Relaxed crystal structures

YZr4N5 (I4/m), relaxed in r2SCAN:
{"group": "I4/m", "cell": {"a": 7.328, "c": 4.646}, "sites": [["Y", "2a", 0, 0, 0], ["Zr", "8h", 0.1992, 0.3984, 0], ["N", "2b", 0, 0, 0.5], ["N", "8h", 0.1003, 0.6927, 0]]}

YHf4N5 (I4/m), relaxed in r2SCAN:
{"group": "I4/m", "cell": {"a": 7.247, "c": 4.597}, "sites": [["Y", "2a", 0, 0, 0], ["Hf", "8h", 0.1995, 0.3979, 0], ["N", "2b", 0, 0, 0.5], ["N", "8h", 0.1012, 0.6902, 0]]}

LaZr4N5 (I4/m), relaxed in r2SCAN:
{"group": "I4/m", "cell": {"a": 7.454, "c": 4.752}, "sites": [["La", "2a", 0, 0, 0], ["Zr", "8h", 0.1966, 0.3991, 0], ["N", "2b", 0, 0, 0.5], ["N", "8h", 0.104, 0.6809, 0]]}
